Relaxed crystal structures

PtZn3 (I4/mmm), relaxed in r2SCAN:
{"group": "I4/mmm", "cell": {"a": 3.742, "c": 7.972}, "sites": [["Pt", "2a", 0, 0, 0], ["Zn", "2b", 0, 0, 0.5], ["Zn", "4d", 0, 0.5, 0.25]]}

CrZn5 (Cmmm), relaxed in r2SCAN:
{"group": "Cmmm", "cell": {"a": 3.799, "b": 11.474, "c": 3.906}, "sites": [["Cr", "2a", 0, 0, 0], ["Zn", "2c", 0.5, 0, 0.5], ["Zn", "4i", 0, 0.329, 0], ["Zn", "4j", 0, 0.164, 0.5]]}

Ti2Pt (Fd-3m), relaxed in r2SCAN:
{"group": "Fd-3m", "origin": 2, "cell": {"a": 11.734}, "sites": [["Ti", "16d", 0.5, 0.5, 0.5], ["Ti", "48f", 0.3105, 0.125, 0.125], ["Pt", "32e", 0.2785, 0.2785, 0.2785]]}

Zn (Fm-3m), no spin, relaxed in r2SCAN:
{"group": "Fm-3m", "cell": {"a": 3.857}, "sites": [["Zn", "4a", 0, 0, 0]]}
